Relaxed structures from a DFT study of interstitial Cl at the 30° Shockley partial in Ge (Fd-3m)

They can include metastable forms and reference structures, such as a clean host or a free molecule. Learned potentials proposed many of the starting structures, and made any amorphous part.

The defect in the dipole's cell (ClGe576, charge -1), relaxed in r2SCAN:
577
Lattice="21.4749 -19.7064 0.976 20.3655 19.7064 -0.8394 0 0 16.0607" pbc="T T T"
Ge 12.515 9.432 -0.341
Ge 28.777 10.235 -0.293
Ge 17.223 6.145 -0.167
Ge 26.498 6.954 -0.195
Ge 19.526 9.417 -0.154
Ge 26.474 9.404 -0.202
Ge 14.855 10.242 -0.217
Ge 14.882 12.713 -0.195
Ge 21.941 2.858 -0.056
Ge 17.276 3.687 -0.098
Ge 24.245 3.681 -0.084
Ge 24.19 6.135 -0.139
Ge 19.545 6.959 -0.138
Ge 21.846 10.234 -0.149
Ge 21.856 12.692 -0.12
Ge 17.226 13.515 -0.123
Ge 24.171 13.512 -0.147
Ge 24.211 15.97 -0.081
Ge 17.293 15.975 -0.046
Ge 19.635 16.807 -0.021
Ge 15.193 0.403 0.069
Ge 22.047 0.402 0.053
Ge 12.932 -0.433 0.15
Ge 12.968 -2.905 0.284
Ge 26.873 -2.863 0.266
Ge 29.329 -6.942 0.423
Ge 10.748 -6.311 0.457
Ge 31.663 -6.078 0.527
Ge 10.741 -3.903 0.457
Ge 31.662 -3.583 0.461
Ge 8.412 -7.037 0.576
Ge 6.146 -2.894 0.697
Ge 34.032 -2.805 0.861
Ge 6.212 -0.408 0.868
Ge 3.959 0.429 0.966
Ge 41.352 -0.432 1.129
Ge 39.084 0.411 1.195
Ge 4.238 2.888 1.198
Ge 34.272 -0.349 1.296
Ge 6.606 3.689 1.279
Ge 6.651 6.157 1.366
Ge 34.566 3.752 1.489
Ge 34.581 6.192 1.537
Ge 8.999 6.945 1.578
Ge 11.348 10.278 1.639
Ge 32.244 3.017 1.707
Ge 13.712 6.139 1.744
Ge 29.935 7.047 1.698
Ge 29.931 9.474 1.71
Ge 9.602 -0.656 1.791
Ge 11.435 2.811 1.752
Ge 13.754 3.672 1.83
Ge 27.654 6.161 1.815
Ge 16.042 6.958 1.825
Ge 16.032 9.422 1.802
Ge 25.313 10.226 1.814
Ge 25.314 12.676 1.841
Ge 18.453 2.863 1.934
Ge 25.403 2.871 1.936
Ge 20.765 3.681 1.937
Ge 27.696 3.707 1.867
Ge 20.71 6.138 1.879
Ge 23.023 6.956 1.866
Ge 23.001 9.41 1.855
Ge 18.363 10.233 1.853
Ge 18.383 12.693 1.883
Ge 20.71 13.513 1.901
Ge 30.076 -0.383 2.016
Ge 25.493 0.414 2.047
Ge 20.767 15.971 1.975
Ge 23.09 16.803 1.956
Ge 16.279 -0.421 2.128
Ge 23.21 -0.419 2.075
Ge 11.749 0.383 2.131
Ge 18.575 0.408 2.082
Ge 18.783 -16.82 2.194
Ge 21.1 -15.985 2.174
Ge 21.144 -13.527 2.247
Ge 21.06 -3.694 2.208
Ge 16.418 -2.877 2.223
Ge 23.369 -2.873 2.213
Ge 16.522 -12.694 2.303
Ge 23.469 -12.707 2.263
Ge 16.523 -10.244 2.331
Ge 23.482 -10.246 2.294
Ge 18.833 -9.424 2.291
Ge 25.811 -9.43 2.342
Ge 18.808 -6.97 2.279
Ge 25.797 -6.966 2.321
Ge 14.171 -6.167 2.345
Ge 21.12 -6.15 2.267
Ge 14.127 -3.713 2.29
Ge 28.08 -3.673 2.316
Ge 32.238 0.654 2.335
Ge 28.125 -6.14 2.402
Ge 9.584 -3.013 2.431
Ge 30.401 -2.809 2.396
Ge 30.495 -10.274 2.508
Ge 11.893 -9.461 2.458
Ge 11.881 -7.024 2.481
Ge 32.844 -6.941 2.568
Ge 7.256 -6.22 2.603
Ge 7.279 -3.78 2.649
Ge 35.193 -6.148 2.774
Ge 35.237 -3.676 2.848
Ge 7.581 0.373 2.8
Ge 37.615 -2.891 2.94
Ge 2.878 -0.432 2.977
Ge 0.611 0.416 3.038
Ge 37.904 -0.432 3.163
Ge 35.634 0.387 3.25
Ge 7.803 2.823 3.269
Ge 35.699 2.871 3.445
Ge 10.177 6.082 3.622
Ge 33.428 7.005 3.564
Ge 10.173 3.585 3.685
Ge 31.101 3.886 3.692
Ge 31.086 6.293 3.694
Ge 12.512 6.941 3.724
Ge 12.517 9.425 3.675
Ge 28.774 10.264 3.738
Ge 26.489 6.978 3.822
Ge 26.47 9.426 3.816
Ge 14.855 10.241 3.794
Ge 14.879 12.712 3.814
Ge 14.948 2.856 3.883
Ge 28.866 2.897 3.866
Ge 17.271 3.68 3.923
Ge 24.233 3.692 3.932
Ge 17.218 6.141 3.853
Ge 24.186 6.146 3.877
Ge 19.541 6.956 3.881
Ge 19.526 9.415 3.865
Ge 21.848 10.233 3.869
Ge 21.864 12.692 3.899
Ge 17.221 13.516 3.89
Ge 24.183 13.511 3.871
Ge 24.233 15.97 3.936
Ge 28.905 0.424 3.998
Ge 21.934 2.865 3.959
Ge 17.28 15.976 3.967
Ge 19.62 16.805 3.994
Ge 19.759 -0.417 4.087
Ge 26.632 -0.408 4.079
Ge 15.073 0.403 4.12
Ge 22.042 0.409 4.062
Ge 22.24 -16.816 4.169
Ge 17.635 -15.987 4.221
Ge 24.573 -15.984 4.194
Ge 17.587 -3.7 4.231
Ge 24.553 -3.694 4.244
Ge 19.886 -2.872 4.203
Ge 12.767 -0.455 4.231
Ge 17.671 -13.529 4.29
Ge 24.627 -13.523 4.273
Ge 19.986 -12.705 4.263
Ge 26.965 -12.711 4.34
Ge 19.992 -10.246 4.295
Ge 15.364 -9.427 4.348
Ge 22.312 -9.427 4.298
Ge 15.342 -6.977 4.341
Ge 22.29 -6.969 4.284
Ge 17.646 -6.154 4.287
Ge 24.611 -6.152 4.312
Ge 12.971 -2.903 4.308
Ge 26.867 -2.858 4.282
Ge 13.066 -10.271 4.431
Ge 26.989 -10.241 4.364
Ge 29.334 -6.941 4.437
Ge 29.327 -9.425 4.487
Ge 10.699 -6.173 4.485
Ge 31.673 -6.084 4.535
Ge 10.684 -3.711 4.491
Ge 31.685 -3.588 4.469
Ge 8.399 -7.004 4.603
Ge 6.194 -2.932 4.71
Ge 6.415 -0.463 4.829
Ge 34.081 -2.846 4.863
Ge 4.118 0.405 4.949
Ge 32.297 0.653 4.925
Ge 41.277 -0.43 5.15
Ge 34.451 -0.41 5.231
Ge 39.008 0.414 5.204
Ge 4.263 2.876 5.207
Ge 6.622 3.68 5.277
Ge 6.66 6.152 5.372
Ge 34.589 3.77 5.472
Ge 34.591 6.207 5.546
Ge 32.285 3.006 5.604
Ge 9.005 6.943 5.589
Ge 29.934 7.044 5.722
Ge 29.932 9.471 5.731
Ge 11.349 10.275 5.652
Ge 11.405 2.793 5.783
Ge 13.701 6.128 5.766
Ge 27.648 6.168 5.821
Ge 16.033 6.954 5.843
Ge 16.026 9.421 5.818
Ge 25.312 10.224 5.84
Ge 30.248 -0.355 5.931
Ge 25.395 2.874 5.944
Ge 13.737 3.655 5.852
Ge 27.687 3.716 5.858
Ge 20.712 6.138 5.898
Ge 23.024 6.955 5.888
Ge 23 9.408 5.876
Ge 18.359 10.234 5.869
Ge 18.38 12.696 5.898
Ge 25.309 12.672 5.87
Ge 20.708 13.517 5.914
Ge 25.451 0.416 6.05
Ge 18.458 2.864 5.952
Ge 20.767 3.682 5.958
Ge 20.765 15.976 5.985
Ge 23.092 16.808 5.963
Ge 16.316 -0.422 6.102
Ge 23.178 -0.42 6.09
Ge 18.602 0.409 6.079
Ge 18.77 -16.818 6.206
Ge 21.091 -15.984 6.189
Ge 21.056 -3.694 6.224
Ge 16.422 -2.879 6.231
Ge 23.363 -2.873 6.227
Ge 21.139 -13.525 6.262
Ge 16.531 -12.688 6.312
Ge 23.464 -12.701 6.28
Ge 16.525 -10.239 6.345
Ge 23.482 -10.24 6.31
Ge 18.835 -9.422 6.308
Ge 18.807 -6.968 6.298
Ge 25.805 -6.957 6.335
Ge 21.118 -6.15 6.284
Ge 14.132 -3.717 6.312
Ge 28.098 -3.654 6.325
Ge 11.577 0.356 6.257
Ge 11.894 -9.467 6.442
Ge 25.813 -9.423 6.359
Ge 11.885 -7.031 6.442
Ge 14.176 -6.17 6.354
Ge 28.137 -6.127 6.413
Ge 30.433 -2.792 6.395
Ge 30.496 -10.276 6.522
Ge 32.842 -6.946 6.583
Ge 7.249 -6.227 6.644
Ge 9.552 -3.003 6.585
Ge 7.258 -3.79 6.71
Ge 35.194 -6.168 6.792
Ge 35.241 -3.704 6.874
Ge 2.903 -0.423 6.939
Ge 7.406 0.412 6.927
Ge 37.605 -2.895 6.959
Ge 0.613 0.414 7.014
Ge 37.847 -0.43 7.186
Ge 9.538 -0.652 7.261
Ge 35.58 0.43 7.255
Ge 7.77 2.848 7.304
Ge 35.683 2.899 7.45
Ge 31.123 3.774 7.65
Ge 10.169 6.09 7.643
Ge 33.427 7.009 7.576
Ge 10.157 3.595 7.708
Ge 31.113 6.211 7.679
Ge 12.506 6.946 7.742
Ge 12.514 9.432 7.694
Ge 26.497 6.958 7.847
Ge 26.473 9.407 7.836
Ge 14.854 10.243 7.814
Ge 28.779 10.232 7.767
Ge 14.878 12.714 7.84
Ge 28.924 0.453 7.865
Ge 14.962 2.854 7.897
Ge 28.849 2.908 7.856
Ge 17.275 3.688 7.937
Ge 17.222 6.147 7.868
Ge 24.189 6.137 7.898
Ge 19.544 6.959 7.897
Ge 19.525 9.418 7.881
Ge 21.845 10.235 7.886
Ge 21.854 12.693 7.916
Ge 17.22 13.522 7.907
Ge 24.17 13.512 7.889
Ge 26.656 -0.41 8.026
Ge 21.94 2.859 7.979
Ge 24.243 3.683 7.954
Ge 17.279 15.984 7.989
Ge 24.209 15.969 7.955
Ge 19.622 16.809 8.009
Ge 19.743 -0.417 8.12
Ge 15.194 0.404 8.105
Ge 22.042 0.403 8.099
Ge 22.235 -16.818 8.179
Ge 17.631 -15.985 8.235
Ge 24.575 -15.99 8.198
Ge 17.583 -3.696 8.249
Ge 19.884 -2.873 8.221
Ge 12.934 -0.432 8.186
Ge 17.666 -13.527 8.305
Ge 24.627 -13.528 8.281
Ge 19.983 -12.706 8.279
Ge 26.968 -12.72 8.349
Ge 19.993 -10.247 8.31
Ge 22.312 -9.426 8.314
Ge 22.294 -6.968 8.298
Ge 17.637 -6.152 8.304
Ge 24.615 -6.15 8.325
Ge 24.557 -3.691 8.254
Ge 12.969 -2.905 8.318
Ge 26.873 -2.858 8.288
Ge 13.049 -10.252 8.446
Ge 26.989 -10.247 8.377
Ge 15.359 -9.432 8.364
Ge 15.332 -6.982 8.359
Ge 29.326 -9.427 8.5
Ge 29.332 -6.942 8.452
Ge 10.749 -6.311 8.493
Ge 10.742 -3.903 8.491
Ge 31.679 -3.595 8.478
Ge 8.414 -7.039 8.624
Ge 31.672 -6.09 8.551
Ge 6.145 -2.893 8.734
Ge 34.069 -2.864 8.875
Ge 6.214 -0.408 8.906
Ge 3.961 0.429 9.003
Ge 34.417 -0.423 9.205
Ge 41.287 -0.424 9.153
Ge 38.993 0.412 9.217
Ge 4.237 2.888 9.232
Ge 6.606 3.689 9.31
Ge 32.193 0.581 9.437
Ge 6.65 6.158 9.397
Ge 34.577 3.75 9.496
Ge 32.26 3.009 9.635
Ge 34.583 6.191 9.559
Ge 8.998 6.946 9.609
Ge 29.978 6.961 9.744
Ge 29.953 9.412 9.747
Ge 11.345 10.283 9.672
Ge 9.605 -0.657 9.827
Ge 11.435 2.812 9.784
Ge 13.711 6.141 9.777
Ge 27.671 6.143 9.842
Ge 16.028 9.428 9.837
Ge 29.999 -0.429 9.874
Ge 13.754 3.674 9.862
Ge 27.718 3.69 9.897
Ge 20.712 6.136 9.913
Ge 16.039 6.963 9.858
Ge 23.025 6.953 9.904
Ge 23.002 9.408 9.889
Ge 18.359 10.238 9.884
Ge 25.315 10.223 9.852
Ge 18.376 12.7 9.915
Ge 25.315 12.673 9.876
Ge 20.703 13.518 9.932
Ge 18.456 2.862 9.968
Ge 25.422 2.862 9.961
Ge 20.768 3.679 9.974
Ge 20.757 15.977 10.006
Ge 23.08 16.806 9.986
Ge 23.253 -0.418 10.101
Ge 18.58 0.406 10.122
Ge 25.556 0.407 10.073
Ge 18.756 -16.82 10.226
Ge 21.083 -15.99 10.203
Ge 21.065 -3.693 10.238
Ge 23.376 -2.873 10.243
Ge 16.282 -0.423 10.164
Ge 11.751 0.384 10.165
Ge 21.135 -13.53 10.278
Ge 16.523 -12.696 10.33
Ge 23.463 -12.71 10.293
Ge 23.48 -10.247 10.325
Ge 18.833 -9.425 10.321
Ge 18.81 -6.97 10.308
Ge 25.798 -6.966 10.35
Ge 21.122 -6.149 10.297
Ge 14.127 -3.719 10.323
Ge 28.08 -3.673 10.342
Ge 16.418 -2.88 10.255
Ge 16.522 -10.246 10.359
Ge 25.809 -9.43 10.372
Ge 14.171 -6.174 10.378
Ge 28.126 -6.14 10.429
Ge 30.41 -2.824 10.403
Ge 30.493 -10.272 10.54
Ge 11.897 -9.476 10.491
Ge 11.882 -7.035 10.513
Ge 9.584 -3.014 10.464
Ge 32.837 -6.934 10.609
Ge 7.256 -6.22 10.643
Ge 7.279 -3.781 10.685
Ge 35.187 -6.149 10.814
Ge 7.585 0.375 10.831
Ge 35.229 -3.679 10.912
Ge 37.596 -2.881 10.977
Ge 2.85 -0.428 11.002
Ge 0.572 0.417 11.059
Ge 37.794 -0.411 11.201
Ge 35.497 0.412 11.35
Ge 7.804 2.825 11.3
Ge 35.653 2.889 11.492
Ge 33.433 6.97 11.602
Cl 32.299 0.218 11.665
Ge 10.173 3.588 11.716
Ge 10.177 6.086 11.653
Ge 31.135 6.13 11.736
Ge 12.514 9.432 11.709
Ge 31.177 3.673 11.771
Ge 12.51 6.946 11.755
Ge 26.48 9.409 11.847
Ge 14.851 10.25 11.831
Ge 28.789 10.233 11.763
Ge 14.948 2.855 11.914
Ge 28.882 2.856 11.895
Ge 17.217 6.141 11.883
Ge 24.199 6.135 11.907
Ge 19.54 6.956 11.911
Ge 26.507 6.956 11.856
Ge 19.525 9.416 11.894
Ge 21.846 10.234 11.899
Ge 14.87 12.723 11.859
Ge 21.861 12.693 11.927
Ge 17.213 13.523 11.922
Ge 24.18 13.513 11.9
Ge 29.039 0.402 12.021
Ge 21.95 2.859 11.99
Ge 17.27 3.68 11.953
Ge 24.255 3.68 11.964
Ge 17.268 15.984 12.004
Ge 24.23 15.973 11.963
Ge 19.607 16.81 12.026
Ge 19.785 -0.418 12.118
Ge 26.73 -0.404 12.11
Ge 22.08 0.403 12.095
Ge 22.225 -16.817 12.199
Ge 24.563 -15.985 12.223
Ge 19.891 -2.875 12.234
Ge 15.072 0.401 12.152
Ge 17.605 -15.992 12.256
Ge 17.659 -13.534 12.325
Ge 24.622 -13.524 12.303
Ge 19.976 -12.709 12.294
Ge 19.989 -10.249 12.325
Ge 22.31 -9.429 12.328
Ge 22.292 -6.969 12.313
Ge 17.645 -6.159 12.317
Ge 24.614 -6.152 12.342
Ge 17.59 -3.703 12.262
Ge 24.563 -3.693 12.272
Ge 12.971 -2.906 12.338
Ge 26.879 -2.858 12.316
Ge 12.767 -0.458 12.262
Ge 26.961 -12.711 12.369
Ge 26.987 -10.24 12.395
Ge 15.361 -9.442 12.381
Ge 15.341 -6.989 12.372
Ge 13.064 -10.298 12.463
Ge 29.325 -9.42 12.517
Ge 29.333 -6.933 12.47
Ge 10.701 -6.181 12.515
Ge 10.685 -3.717 12.521
Ge 31.677 -3.55 12.52
Ge 8.407 -7.026 12.63
Ge 31.666 -6.055 12.57
Ge 6.189 -2.926 12.737
Ge 34.07 -2.799 12.917
Ge 6.408 -0.459 12.852
Ge 4.109 0.408 12.967
Ge 41.236 -0.423 13.174
Ge 38.952 0.417 13.24
Ge 4.259 2.879 13.234
Ge 6.62 3.682 13.305
Ge 34.369 -0.37 13.437
Ge 6.66 6.154 13.401
Ge 34.549 3.738 13.552
Ge 34.583 6.178 13.596
Ge 9.004 6.947 13.618
Ge 29.967 6.979 13.743
Ge 29.948 9.422 13.749
Ge 11.346 10.288 13.684
Ge 11.404 2.793 13.812
Ge 32.291 2.847 13.809
Ge 13.7 6.128 13.795
Ge 16.026 9.421 13.847
Ge 13.736 3.655 13.881
Ge 27.72 3.679 13.907
Ge 20.715 6.136 13.924
Ge 27.669 6.135 13.855
Ge 16.032 6.954 13.872
Ge 23.028 6.951 13.912
Ge 23.002 9.405 13.901
Ge 18.358 10.235 13.896
Ge 25.314 10.219 13.863
Ge 18.379 12.697 13.924
Ge 25.31 12.669 13.894
Ge 20.707 13.518 13.941
Ge 18.461 2.862 13.978
Ge 25.419 2.861 13.979
Ge 20.773 3.679 13.983
Ge 20.765 15.977 14.011
Ge 23.091 16.81 13.99
Ge 16.32 -0.425 14.128
Ge 23.232 -0.421 14.124
Ge 30.245 -0.321 14.119
Ge 18.608 0.407 14.102
Ge 25.527 0.405 14.094
Ge 18.749 -16.817 14.242
Ge 21.076 -15.987 14.219
Ge 21.132 -13.528 14.293
Ge 23.458 -12.704 14.31
Ge 23.479 -10.243 14.34
Ge 18.832 -9.426 14.339
Ge 18.808 -6.971 14.328
Ge 21.12 -6.151 14.315
Ge 14.133 -3.721 14.341
Ge 21.062 -3.694 14.255
Ge 16.423 -2.881 14.26
Ge 23.373 -2.876 14.258
Ge 11.575 0.356 14.284
Ge 16.521 -12.701 14.354
Ge 16.522 -10.25 14.38
Ge 25.808 -9.427 14.39
Ge 25.801 -6.963 14.367
Ge 14.176 -6.176 14.383
Ge 28.128 -6.131 14.448
Ge 28.097 -3.663 14.36
Ge 11.897 -9.48 14.472
Ge 11.886 -7.041 14.471
Ge 30.409 -2.771 14.453
Ge 30.496 -10.271 14.553
Ge 32.838 -6.928 14.617
Ge 9.551 -3.003 14.611
Ge 7.249 -6.227 14.661
Ge 7.257 -3.79 14.732
Ge 35.187 -6.139 14.838
Ge 32.455 0.57 14.759
Ge 35.225 -3.665 14.923
Ge 37.605 -2.887 15.005
Ge 2.902 -0.421 14.955
Ge 0.613 0.416 15.027
Ge 7.402 0.415 14.951
Ge 9.534 -0.651 15.285
Ge 37.886 -0.434 15.282
Ge 7.769 2.849 15.332
Ge 35.627 0.416 15.424
Ge 35.69 2.888 15.518
Ge 33.42 7.008 15.618
Ge 10.156 3.595 15.736
Ge 10.169 6.09 15.671
Ge 31.125 3.79 15.754
Ge 31.103 6.221 15.762
Ge 12.506 6.947 15.77
Ge 14.962 2.853 15.923
Ge 28.864 2.887 15.933
Ge 28.943 0.425 16.037
Ge 19.746 -0.418 16.141
Ge 26.671 -0.411 16.133
Ge 22.235 -16.818 16.205
Ge 24.574 -15.99 16.226
Ge 19.885 -2.873 16.249
Ge 17.628 -15.982 16.282
Ge 17.67 -13.528 16.344
Ge 24.627 -13.528 16.31
Ge 19.984 -12.704 16.313
Ge 19.994 -10.247 16.342
Ge 22.312 -9.427 16.345
Ge 22.293 -6.969 16.33
Ge 17.637 -6.152 16.334
Ge 17.584 -3.696 16.278
Ge 24.558 -3.694 16.289
Ge 26.967 -12.721 16.379
Ge 26.988 -10.248 16.408
Ge 15.359 -9.432 16.397
Ge 15.333 -6.982 16.39
Ge 24.613 -6.152 16.357
Ge 13.05 -10.253 16.482
Ge 29.324 -9.427 16.532
